Relaxed structures: GaTaO4

Films of GaTaO4 with (001) faces were cut to different thicknesses. Each has the bulk's composition, and bare surfaces. The in-plane lattice was held at the bulk's, and all atoms relaxed.

The (001) surface of GaTaO4 (P2/c), 5.0 Å film, relaxed in HSE06:
12
Lattice="4.5961 0 0 0 5.5722 0 0 0 17.1763" pbc="T T F"
O 3.494 2.387 6.595
O 3.323 5.206 6.553
Ta 2.558 3.794 7.392
Ga 4.285 0.948 7.475
O 0.916 4.797 7.937
O 1.259 1.981 8.061
O 3.248 3.592 9.115
O 3.592 0.776 9.239
Ga 0.222 4.624 9.701
Ta 1.949 1.778 9.784
O 1.185 0.366 10.623
O 1.014 3.185 10.581

The (001) surface of GaTaO4 (P2/c), 5.0 Å film, relaxed in PBEsol:
12
Lattice="4.5975 0 0 0 5.5752 0 0 0 17.1763" pbc="T T F"
O 3.317 5.192 6.54
O 3.511 2.372 6.598
Ta 2.553 3.778 7.393
Ga 4.292 0.922 7.475
O 0.912 4.814 7.926
O 1.265 1.988 8.055
O 3.244 3.587 9.121
O 3.597 0.762 9.25
Ga 0.216 4.653 9.701
Ta 1.955 1.797 9.783
O 1.192 0.384 10.637
O 0.998 3.204 10.578

The (001) surface of GaTaO4 (P2/c), 5.0 Å film, relaxed in r2SCAN:
12
Lattice="4.5944 0 0 0 5.5747 0 0 0 17.1763" pbc="T T F"
O 3.307 5.211 6.548
O 3.518 2.385 6.602
Ta 2.554 3.788 7.389
Ga 4.298 0.932 7.474
O 0.905 4.804 7.933
O 1.268 1.978 8.056
O 3.238 3.596 9.12
O 3.601 0.77 9.244
Ga 0.208 4.643 9.702
Ta 1.952 1.787 9.788
O 1.199 0.364 10.628
O 0.987 3.19 10.574

The (001) surface of GaTaO4 (P2/c), 7.4 Å film, relaxed in HSE06:
18
Lattice="4.5961 0 0 0 5.5722 0 0 0 19.6592" pbc="T T F"
O 3.315 5.083 6.531
O 3.532 2.29 6.61
Ga 4.424 0.826 7.394
Ta 2.5 3.679 7.354
O 0.93 4.854 8.013
O 1.275 2.081 8.137
O 3.297 3.472 9.049
O 3.496 0.622 9.072
Ta 2.243 1.781 9.83
Ga 4.541 4.707 9.83
O 0.989 0.622 10.587
O 1.188 3.472 10.611
O 3.21 2.081 11.522
O 3.555 4.854 11.646
Ga 0.061 0.826 12.265
Ta 1.985 3.679 12.305
O 0.953 2.29 13.049
O 1.17 5.083 13.128

The (001) surface of GaTaO4 (P2/c), 7.4 Å film, relaxed in PBEsol:
18
Lattice="4.5975 0 0 0 5.5752 0 0 0 19.6592" pbc="T T F"
O 3.325 5.085 6.53
O 3.54 2.289 6.604
Ga 4.43 0.827 7.393
Ta 2.499 3.677 7.354
O 0.937 4.856 8.017
O 1.271 2.085 8.132
O 3.303 3.472 9.049
O 3.495 0.622 9.072
Ta 2.243 1.79 9.83
Ga 4.542 4.714 9.83
O 0.991 0.622 10.587
O 1.184 3.472 10.61
O 3.216 2.085 11.527
O 3.55 4.856 11.642
Ga 0.057 0.827 12.267
Ta 1.988 3.677 12.305
O 0.946 2.289 13.055
O 1.162 5.085 13.129

The (001) surface of GaTaO4 (P2/c), 7.4 Å film, relaxed in r2SCAN:
18
Lattice="4.5944 0 0 0 5.5747 0 0 0 19.6592" pbc="T T F"
O 3.324 5.092 6.532
O 3.539 2.291 6.606
Ga 4.433 0.831 7.396
Ta 2.503 3.683 7.351
O 0.936 4.855 8.021
O 1.269 2.077 8.132
O 3.302 3.471 9.049
O 3.495 0.619 9.07
Ta 2.242 1.78 9.83
Ga 4.539 4.709 9.83
O 0.988 0.619 10.589
O 1.182 3.471 10.61
O 3.215 2.077 11.527
O 3.548 4.855 11.639
Ga 0.05 0.831 12.263
Ta 1.981 3.683 12.309
O 0.944 2.291 13.053
O 1.159 5.092 13.127

The (001) surface of GaTaO4 (P2/c), 9.9 Å film, relaxed in HSE06:
24
Lattice="4.5961 0 0 0 5.5722 0 0 0 22.142" pbc="T T F"
O 3.336 5.121 6.527
O 3.519 2.328 6.584
Ga 4.382 0.88 7.409
Ta 2.525 3.718 7.359
O 0.954 4.91 8.026
O 1.26 2.123 8.128
O 3.317 3.513 9.034
O 3.492 0.684 9.085
Ta 2.15 1.8 9.827
Ga 0.058 4.716 9.769
O 0.976 0.63 10.669
O 1.209 3.428 10.655
O 3.254 2.144 11.487
O 3.487 4.942 11.473
Ta 2.313 3.772 12.315
Ga 4.405 0.856 12.373
O 1.146 2.059 13.108
O 0.971 4.889 13.057
O 3.203 3.449 14.014
O 3.509 0.662 14.116
Ga 0.081 4.692 14.733
Ta 1.938 1.854 14.783
O 1.127 0.451 15.615
O 0.944 3.244 15.558

The (001) surface of GaTaO4 (P2/c), 9.9 Å film, relaxed in PBEsol:
24
Lattice="4.5975 0 0 0 5.5752 0 0 0 22.142" pbc="T T F"
O 3.348 5.115 6.526
O 3.529 2.321 6.578
Ga 4.389 0.874 7.408
Ta 2.526 3.71 7.361
O 0.965 4.914 8.029
O 1.257 2.126 8.123
O 3.324 3.506 9.037
O 3.493 0.675 9.088
Ta 2.152 1.804 9.826
Ga 0.059 4.719 9.772
O 0.976 0.632 10.678
O 1.204 3.427 10.658
O 3.26 2.148 11.484
O 3.488 4.943 11.464
Ta 2.312 3.771 12.316
Ga 4.406 0.856 12.37
O 1.141 2.069 13.105
O 0.972 4.9 13.054
O 3.208 3.45 14.019
O 3.5 0.662 14.113
Ga 0.075 4.701 14.734
Ta 1.938 1.865 14.782
O 1.117 0.461 15.616
O 0.935 3.255 15.564

The (001) surface of GaTaO4 (P2/c), 9.9 Å film, relaxed in r2SCAN:
24
Lattice="4.5944 0 0 0 5.5747 0 0 0 22.142" pbc="T T F"
O 3.347 5.129 6.528
O 3.528 2.329 6.581
Ga 4.394 0.884 7.41
Ta 2.529 3.722 7.355
O 0.962 4.914 8.032
O 1.256 2.12 8.123
O 3.322 3.513 9.035
O 3.494 0.68 9.084
Ta 2.151 1.8 9.826
Ga 0.055 4.719 9.772
O 0.977 0.628 10.675
O 1.202 3.429 10.655
O 3.259 2.145 11.487
O 3.485 4.946 11.467
Ta 2.31 3.775 12.316
Ga 4.406 0.856 12.37
O 1.139 2.062 13.107
O 0.967 4.895 13.058
O 3.206 3.455 14.019
O 3.5 0.661 14.11
Ga 0.068 4.691 14.732
Ta 1.932 1.852 14.787
O 1.115 0.446 15.614
O 0.933 3.246 15.561

The (001) surface of GaTaO4 (P2/c), 12.4 Å film, relaxed in HSE06:
30
Lattice="4.5961 0 0 0 5.5722 0 0 0 24.6249" pbc="T T F"
O 3.328 5.089 6.536
O 3.529 2.297 6.589
Ga 4.398 0.844 7.407
Ta 2.514 3.68 7.354
O 0.947 4.874 8.034
O 1.269 2.089 8.134
O 3.307 3.48 9.033
O 3.503 0.653 9.085
Ta 2.191 1.784 9.837
Ga 0.026 4.691 9.783
O 0.997 0.604 10.675
O 1.195 3.41 10.654
O 3.264 2.134 11.472
O 3.486 4.908 11.479
Ga 4.518 0.877 12.312
Ta 2.22 3.783 12.312
O 0.955 4.908 13.146
O 1.177 2.134 13.153
O 3.444 0.604 13.95
O 3.246 3.41 13.971
Ta 2.25 1.784 14.788
Ga 4.415 4.691 14.841
O 0.938 0.653 15.54
O 1.134 3.48 15.592
O 3.172 2.089 16.491
O 3.494 4.874 16.591
Ga 0.043 0.844 17.217
Ta 1.927 3.68 17.271
O 0.912 2.297 18.036
O 1.113 5.089 18.089

The (001) surface of GaTaO4 (P2/c), 12.4 Å film, relaxed in PBEsol:
30
Lattice="4.5975 0 0 0 5.5752 0 0 0 24.6249" pbc="T T F"
O 3.342 5.088 6.534
O 3.542 2.294 6.583
Ga 4.409 0.843 7.406
Ta 2.517 3.676 7.354
O 0.961 4.879 8.035
O 1.269 2.093 8.128
O 3.315 3.479 9.035
O 3.508 0.65 9.087
Ta 2.196 1.791 9.835
Ga 0.03 4.697 9.785
O 1.005 0.603 10.682
O 1.191 3.409 10.654
O 3.271 2.142 11.472
O 3.489 4.914 11.475
Ga 4.52 0.881 12.312
Ta 2.221 3.785 12.312
O 1.171 2.142 13.152
O 0.954 4.914 13.15
O 3.437 0.603 13.943
O 3.252 3.409 13.971
Ta 2.247 1.791 14.79
Ga 4.412 4.697 14.84
O 0.934 0.65 15.538
O 1.127 3.479 15.59
O 3.173 2.093 16.497
O 3.482 4.879 16.59
Ga 0.034 0.843 17.219
Ta 1.925 3.676 17.271
O 0.9 2.294 18.042
O 1.1 5.088 18.091

The (001) surface of GaTaO4 (P2/c), 12.4 Å film, relaxed in r2SCAN:
30
Lattice="4.5944 0 0 0 5.5747 0 0 0 24.6249" pbc="T T F"
O 3.342 5.098 6.536
O 3.542 2.298 6.585
Ta 2.522 3.684 7.35
Ga 4.413 0.849 7.408
O 0.958 4.878 8.039
O 1.268 2.085 8.128
O 3.315 3.481 9.033
O 3.508 0.65 9.083
Ta 2.195 1.782 9.836
Ga 0.028 4.693 9.784
O 1.003 0.599 10.68
O 1.19 3.41 10.652
O 3.271 2.134 11.474
O 3.486 4.912 11.475
Ga 4.517 0.877 12.312
Ta 2.22 3.786 12.312
O 0.953 4.912 13.15
O 1.168 2.134 13.151
O 3.437 0.599 13.945
O 3.249 3.41 13.973
Ta 2.245 1.782 14.789
Ga 4.411 4.693 14.84
O 0.931 0.65 15.542
O 1.124 3.481 15.592
O 3.171 2.085 16.497
O 3.481 4.878 16.586
Ga 0.026 0.849 17.217
Ta 1.918 3.684 17.275
O 0.898 2.298 18.04
O 1.097 5.098 18.089
